Relaxed structures from a DFT study of HfCl4 adsorbed on bare Si(111), with adatoms and rest atoms (2×2)

They can include metastable forms and reference structures, such as a clean host or a free molecule. Learned potentials proposed many of the starting structures, and made any amorphous part.

A slab (Cl4H12HfSi75), relaxed in r2SCAN+rVV10 with the first 36 atoms held:
92
Lattice="13.3149 0 0 -6.6574 11.531 0 0 0 31" pbc="T T F"
H 2.221 0.004 5
H 8.894 0.004 5.002
H 5.543 1.939 5.002
H 12.199 1.91 5.002
H 2.236 3.848 5.002
H 8.879 3.847 5
H -1.115 5.782 5.002
H 5.541 5.754 5.002
H -4.421 7.691 5.002
H 2.221 7.691 5
H -1.116 9.598 5.002
H 5.543 9.626 5.002
Si 2.219 0 6.497
Si 8.877 0 6.497
Si -1.11 1.922 6.497
Si 5.548 1.922 6.497
Si 2.219 3.844 6.497
Si 8.877 3.844 6.497
Si -1.11 5.766 6.497
Si 5.548 5.766 6.497
Si -4.438 7.687 6.497
Si 2.219 7.687 6.497
Si -1.11 9.609 6.497
Si 5.548 9.609 6.497
Si 0 0 7.282
Si 6.657 0 7.282
Si 3.329 1.922 7.282
Si 9.986 1.922 7.282
Si 0 3.844 7.282
Si 6.657 3.844 7.282
Si -3.329 5.766 7.282
Si 3.329 5.766 7.282
Si 0 7.687 7.282
Si 6.657 7.687 7.282
Si -3.329 9.609 7.282
Si 3.329 9.609 7.282
Si 0.073 0.007 9.631
Si 3.297 1.863 9.616
Si 9.941 1.986 9.635
Si 6.727 3.844 9.616
Si 9.946 5.708 9.631
Si 3.305 5.809 9.608
Si 0.063 7.691 9.626
Si 3.297 9.558 9.625
Si -3.359 9.682 9.635
Si 6.656 0.005 9.682
Si -0.006 3.833 9.663
Si 6.672 7.689 9.663
Si 11.098 0.009 10.075
Si 4.447 3.832 10.058
Si -2.225 7.691 10.075
Si 4.455 0.013 10.543
Si 1.11 1.939 10.528
Si 7.75 1.916 10.543
Si -2.207 3.847 10.523
Si 1.104 5.749 10.47
Si 7.755 5.775 10.528
Si 4.458 7.686 10.47
Si 1.106 9.618 10.526
Si 7.76 9.602 10.523
Si 11.091 0.028 12.345
Si 4.439 3.85 12.286
Si -2.233 7.71 12.345
Si 1.19 1.815 12.936
Si 10.946 3.851 12.932
Si 7.825 5.645 12.936
Si 1.137 5.792 12.853
Si 4.405 7.681 12.853
Si -5.474 9.743 12.932
Si 4.296 0.043 12.962
Si 7.806 2.067 12.962
Si 1.14 9.564 12.95
Si 8.995 0.041 13.493
Si 12.161 1.846 13.461
Si 5.448 2.099 13.521
Si 2.383 3.841 13.46
Si 5.473 5.626 13.46
Si -1.183 5.872 13.457
Si -4.344 7.69 13.461
Si -1.199 9.532 13.494
Si 5.496 9.728 13.457
Si 2.245 7.646 13.762
Si 2.21 0.01 14.05
Si 8.876 3.859 14.05
Si 11.115 0.01 14.752
Si 4.372 3.965 14.844
Si -2.233 7.678 14.752
Hf 2.706 6.846 16.33
Cl 0.852 5.365 16.414
Cl 4.914 7.715 16.415
Cl 4.027 4.561 16.981
Cl 1.727 8.537 17.544

A slab (Cl4H12HfSi75), relaxed in r2SCAN+rVV10 with the first 36 atoms held:
92
Lattice="13.3149 0 0 -6.6574 11.531 0 0 0 31" pbc="T T F"
H 2.221 0.004 5
H 8.894 0.004 5.002
H 5.543 1.939 5.002
H 12.199 1.91 5.002
H 2.236 3.848 5.002
H 8.879 3.847 5
H -1.115 5.782 5.002
H 5.541 5.754 5.002
H -4.421 7.691 5.002
H 2.221 7.691 5
H -1.116 9.598 5.002
H 5.543 9.626 5.002
Si 2.219 0 6.497
Si 8.877 0 6.497
Si -1.11 1.922 6.497
Si 5.548 1.922 6.497
Si 2.219 3.844 6.497
Si 8.877 3.844 6.497
Si -1.11 5.766 6.497
Si 5.548 5.766 6.497
Si -4.438 7.687 6.497
Si 2.219 7.687 6.497
Si -1.11 9.609 6.497
Si 5.548 9.609 6.497
Si 0 0 7.282
Si 6.657 0 7.282
Si 3.329 1.922 7.282
Si 9.986 1.922 7.282
Si 0 3.844 7.282
Si 6.657 3.844 7.282
Si -3.329 5.766 7.282
Si 3.329 5.766 7.282
Si 0 7.687 7.282
Si 6.657 7.687 7.282
Si -3.329 9.609 7.282
Si 3.329 9.609 7.282
Si 3.301 1.867 9.62
Si 9.951 1.984 9.626
Si 6.73 3.847 9.627
Si 9.95 5.703 9.626
Si 3.296 5.829 9.626
Si 0.075 7.689 9.626
Si 3.293 9.549 9.626
Si -3.357 9.662 9.629
Si -6.594 11.529 9.62
Si 6.66 0.003 9.673
Si -0.006 3.857 9.659
Si 6.657 7.688 9.673
Si 11.092 0.001 10.069
Si 4.442 3.849 10.07
Si -2.212 7.677 10.072
Si 4.449 0.001 10.517
Si 1.1 1.942 10.466
Si 7.76 1.913 10.524
Si -2.205 3.843 10.522
Si 1.106 5.755 10.522
Si 7.76 5.781 10.526
Si 4.453 7.69 10.525
Si 1.103 9.624 10.524
Si 7.764 9.602 10.517
Si 11.078 0.002 12.333
Si 4.456 3.865 12.333
Si -2.216 7.693 12.333
Si 1.132 1.89 12.842
Si 4.366 0.009 12.929
Si 7.847 2.052 12.93
Si 10.95 3.851 12.929
Si 7.841 5.645 12.931
Si 1.182 5.897 12.929
Si 4.29 7.686 12.93
Si 1.185 9.488 12.929
Si -5.515 9.677 12.929
Si 12.134 1.83 13.449
Si 2.341 3.862 13.447
Si 8.984 0.003 13.462
Si 5.508 2.046 13.471
Si 5.498 5.678 13.463
Si -1.159 5.858 13.457
Si -4.308 7.674 13.476
Si -1.155 9.495 13.473
Si 5.464 9.709 13.47
Si 2.189 0.054 13.83
Si 8.879 3.85 14.044
Si 2.217 7.691 14.044
Si 11.107 0.013 14.748
Si 4.425 3.841 14.749
Si -2.213 7.69 14.748
Cl 0.819 2.457 16.12
Hf 1.991 0.391 16.595
Cl -3.5 9.826 16.667
Cl 3.742 1.554 17.626
Cl 6.755 11.036 17.652

A slab (Cl4H12HfSi75), relaxed in r2SCAN+rVV10 with the first 36 atoms held:
92
Lattice="13.3149 0 0 -6.6574 11.531 0 0 0 31" pbc="T T F"
H 2.221 0.004 5
H 8.894 0.004 5.002
H 5.543 1.939 5.002
H 12.199 1.91 5.002
H 2.236 3.848 5.002
H 8.879 3.847 5
H -1.115 5.782 5.002
H 5.541 5.754 5.002
H -4.421 7.691 5.002
H 2.221 7.691 5
H -1.116 9.598 5.002
H 5.543 9.626 5.002
Si 2.219 0 6.497
Si 8.877 0 6.497
Si -1.11 1.922 6.497
Si 5.548 1.922 6.497
Si 2.219 3.844 6.497
Si 8.877 3.844 6.497
Si -1.11 5.766 6.497
Si 5.548 5.766 6.497
Si -4.438 7.687 6.497
Si 2.219 7.687 6.497
Si -1.11 9.609 6.497
Si 5.548 9.609 6.497
Si 0 0 7.282
Si 6.657 0 7.282
Si 3.329 1.922 7.282
Si 9.986 1.922 7.282
Si 0 3.844 7.282
Si 6.657 3.844 7.282
Si -3.329 5.766 7.282
Si 3.329 5.766 7.282
Si 0 7.687 7.282
Si 6.657 7.687 7.282
Si -3.329 9.609 7.282
Si 3.329 9.609 7.282
Si 0.071 0.002 9.626
Si 3.294 1.862 9.625
Si 9.951 1.985 9.626
Si 6.729 3.846 9.626
Si 9.951 5.706 9.626
Si 3.295 5.829 9.626
Si 0.071 7.69 9.626
Si 3.294 9.55 9.626
Si -3.363 9.673 9.626
Si 6.658 0.003 9.666
Si 0.002 3.846 9.667
Si 6.658 7.689 9.667
Si 11.096 0.002 10.064
Si 4.439 3.845 10.062
Si -2.219 7.689 10.065
Si 4.455 0.003 10.518
Si 1.103 1.937 10.518
Si 7.76 1.911 10.518
Si -2.202 3.846 10.516
Si 1.103 5.755 10.517
Si 7.76 5.781 10.518
Si 4.455 7.69 10.517
Si 1.102 9.625 10.517
Si 7.76 9.598 10.516
Si 11.102 0.009 12.332
Si 4.441 3.854 12.329
Si -2.216 7.696 12.332
Si 4.299 0.007 12.922
Si 1.185 1.8 12.922
Si 7.839 2.049 12.922
Si 10.957 3.849 12.918
Si 7.845 5.645 12.922
Si 1.181 5.895 12.921
Si 4.297 7.696 12.92
Si 1.184 9.492 12.92
Si -5.475 9.735 12.92
Si 8.988 0.005 13.444
Si 12.155 1.834 13.449
Si 2.326 3.848 13.444
Si 5.499 5.681 13.444
Si -1.163 5.865 13.448
Si -4.327 7.691 13.449
Si -1.16 9.523 13.446
Si 5.496 9.709 13.448
Si 5.494 2.025 13.45
Si 2.222 0 14.031
Si 8.883 3.845 14.03
Si 2.221 7.693 14.032
Si 11.094 0.005 14.73
Si 4.431 3.865 14.725
Si -2.215 7.695 14.73
Cl 6.691 0.034 16.316
Cl 3.49 1.731 17.535
Cl 6.75 3.671 17.513
Hf 5.777 1.599 17.757
Cl 6.222 0.881 19.892

A slab (Cl4H12HfSi75), relaxed in r2SCAN+rVV10 with the first 36 atoms held:
92
Lattice="13.3149 0 0 -6.6574 11.531 0 0 0 31" pbc="T T F"
H 2.221 0.004 5
H 8.894 0.004 5.002
H 5.543 1.939 5.002
H 12.199 1.91 5.002
H 2.236 3.848 5.002
H 8.879 3.847 5
H -1.115 5.782 5.002
H 5.541 5.754 5.002
H -4.421 7.691 5.002
H 2.221 7.691 5
H -1.116 9.598 5.002
H 5.543 9.626 5.002
Si 2.219 0 6.497
Si 8.877 0 6.497
Si -1.11 1.922 6.497
Si 5.548 1.922 6.497
Si 2.219 3.844 6.497
Si 8.877 3.844 6.497
Si -1.11 5.766 6.497
Si 5.548 5.766 6.497
Si -4.438 7.687 6.497
Si 2.219 7.687 6.497
Si -1.11 9.609 6.497
Si 5.548 9.609 6.497
Si 0 0 7.282
Si 6.657 0 7.282
Si 3.329 1.922 7.282
Si 9.986 1.922 7.282
Si 0 3.844 7.282
Si 6.657 3.844 7.282
Si -3.329 5.766 7.282
Si 3.329 5.766 7.282
Si 0 7.687 7.282
Si 6.657 7.687 7.282
Si -3.329 9.609 7.282
Si 3.329 9.609 7.282
Si 0.038 0.002 9.635
Si 3.294 1.859 9.621
Si 9.969 1.958 9.623
Si 6.717 3.845 9.62
Si 9.966 5.708 9.627
Si 3.301 5.839 9.634
Si 0.074 7.689 9.626
Si 3.302 9.56 9.628
Si -3.362 9.676 9.623
Si 0.017 3.841 9.664
Si 6.651 7.707 9.662
Si -0.004 11.518 9.657
Si 4.431 3.845 10.069
Si -2.214 7.697 10.069
Si 4.421 11.524 10.188
Si 4.456 0.004 10.518
Si 1.108 1.927 10.509
Si 7.759 1.905 10.463
Si -2.192 3.832 10.498
Si 1.105 5.754 10.519
Si 7.759 5.79 10.467
Si 4.458 7.7 10.544
Si -5.548 9.607 10.51
Si 1.106 9.619 10.514
Si 4.422 3.869 12.337
Si -2.206 7.704 12.337
Si 11.056 -0.001 12.459
Si 7.761 1.904 12.844
Si 4.293 0.002 12.925
Si 1.206 1.8 12.9
Si -2.196 3.821 12.905
Si 7.774 5.768 12.86
Si 1.197 5.9 12.924
Si 1.176 9.507 12.908
Si -5.47 9.753 12.901
Si 4.318 7.736 12.959
Si 12.218 1.769 13.526
Si 5.461 2.024 13.465
Si 2.323 3.849 13.45
Si 5.457 5.685 13.473
Si -1.143 5.898 13.471
Si -4.306 7.731 13.46
Si -1.151 9.534 13.455
Si 5.54 9.741 13.526
Si 8.872 3.83 13.564
Si 2.295 11.511 13.639
Si 2.223 0.006 14.028
Si 2.216 7.71 14.014
Si 4.435 3.835 14.747
Si -2.204 7.718 14.747
Si 4.766 11.527 15.011
Cl 8.808 3.812 15.649
Cl 6.782 0.232 16.235
Hf 2.467 11.456 16.465
Cl 2.77 9.376 17.401
Cl 9.839 1.484 18.023
